Relaxed structures from a DFT study of perovskite SrTiO3 with 1 Nb for Ti and 1 N for O in 8 formula units; lowest arrangement found, stress-free

They can include metastable forms, forms that only their symmetry keeps from distorting, and reference structures, such as a clean host or a free molecule. Many lattices were held, and may come from another functional. Learned potentials proposed many of the starting structures, and made any amorphous part.

A crystal, started in the perovskite structure (1 N, 1 Nb, 23 O, 8 Sr and 7 Ti atoms), relaxed in PBEsol with the lattice free:
40
Lattice="7.7788 0.0034 0.0017 0.0035 7.9119 -0.0022 0.0017 -0.0022 7.7814" pbc="T T T"
O 1.792 1.856 0.037
O 5.994 1.961 0.019
O 2.245 5.949 0.046
O 5.588 5.868 0.026
O 0.02 5.878 1.706
O 3.899 1.914 1.812
Ti 1.922 2.03 1.905
Ti 5.816 2.029 1.924
O 1.972 3.903 1.872
Ti 1.905 5.979 1.932
Ti 5.784 5.977 1.903
O 5.858 7.864 1.934
O 5.827 3.909 1.992
O 7.779 1.953 2.117
O 1.936 7.852 2.055
O 3.909 5.908 2.228
Sr 3.894 0.064 3.851
Sr 7.739 0.053 3.852
O 5.69 1.91 3.901
O 2.108 2.038 3.897
Sr 3.871 3.94 3.86
Sr 7.744 3.922 3.869
O 1.697 5.755 3.879
O 6.111 5.921 3.917
O 3.928 5.817 5.587
O 7.772 1.923 5.691
Ti 1.912 1.99 5.791
Ti 5.802 2.034 5.816
O 5.875 3.906 5.824
Nb 1.941 6.033 5.825
Ti 5.836 5.977 5.788
N 1.983 7.888 5.779
O 5.815 7.854 5.877
O 3.913 1.977 6.009
O 1.931 3.886 5.976
O 7.76 5.887 6.14
Sr 7.737 0.047 7.779
Sr 3.891 0.067 7.78
Sr 3.873 3.945 7.757
Sr 7.761 3.93 7.772

A crystal, started in the perovskite structure (1 N, 1 Nb, 23 O, 8 Sr and 7 Ti atoms), relaxed in r2SCAN+rVV10 with the lattice free:
40
Lattice="7.7932 0.0016 0.0009 0.0016 7.9237 -0.0022 0.0009 -0.0022 7.7949" pbc="T T T"
Sr 3.904 0.063 0.012
Sr 7.752 0.052 0.009
O 1.825 1.891 0.031
O 5.965 1.956 0.016
O 2.216 5.922 0.042
O 5.617 5.885 0.022
O 0.014 5.895 1.728
O 3.903 1.927 1.842
Ti 1.933 2.035 1.921
Ti 5.832 2.033 1.936
O 1.962 3.907 1.901
Ti 1.914 5.987 1.941
Ti 5.803 5.983 1.914
O 5.855 7.874 1.941
O 5.841 3.913 1.981
O 1.943 7.863 2.018
O 7.789 1.947 2.08
O 3.911 5.91 2.202
Sr 3.911 0.06 3.864
Sr 7.757 0.053 3.861
O 5.728 1.92 3.903
O 2.072 2.009 3.897
Sr 3.879 3.942 3.879
Sr 7.77 3.932 3.885
O 1.715 5.795 3.879
O 6.092 5.921 3.918
O 3.932 5.836 5.615
O 7.78 1.933 5.732
Ti 1.926 1.994 5.817
Ti 5.824 2.036 5.834
O 5.868 3.908 5.839
Ti 5.846 5.985 5.807
Nb 1.944 6.051 5.84
N 1.968 7.896 5.807
O 1.935 3.887 5.934
O 5.829 7.863 5.874
O 3.915 1.968 5.98
O 7.767 5.88 6.119
Sr 3.886 3.945 7.777
Sr 7.78 3.937 7.791

A crystal, started in the perovskite structure (1 N, 1 Nb, 23 O, 8 Sr and 7 Ti atoms), relaxed in LDA with the lattice free:
40
Lattice="7.7016 0.0007 -0.0005 0.0007 7.8348 0.0041 -0.0005 0.004 7.7021" pbc="T T T"
Sr 3.877 0.049 0.016
Sr 7.688 0.05 0.012
O 1.73 1.939 0.026
O 5.944 1.918 0.012
O 2.221 5.803 0.043
O 5.472 5.848 0.018
O 7.685 5.835 1.652
O 3.846 1.914 1.756
Ti 1.931 1.993 1.908
Ti 5.784 1.987 1.92
O 1.927 3.882 1.942
O 5.75 3.884 1.933
Ti 1.953 5.898 1.932
Ti 5.799 5.897 1.898
O 1.902 7.792 1.94
O 5.776 7.802 1.942
O 7.688 1.937 2.114
O 3.835 5.857 2.231
Sr 3.883 0.041 3.824
Sr 7.691 0.038 3.818
O 2.104 1.942 3.847
Sr 3.863 3.874 3.829
Sr 7.698 3.875 3.846
O 1.595 5.811 3.833
O 5.585 1.932 3.853
O 6.049 5.845 3.869
O 3.867 5.752 5.487
O 7.673 1.889 5.596
Ti 1.95 1.961 5.759
Ti 5.796 1.994 5.768
O 1.834 3.867 5.8
O 5.814 3.883 5.794
Ti 5.783 5.901 5.758
Nb 1.927 5.966 5.777
N 1.949 7.825 5.797
O 5.708 7.794 5.785
O 3.852 1.993 5.971
O 7.657 5.864 6.111
Sr 0.008 3.889 7.702
Sr 3.866 3.89 7.697
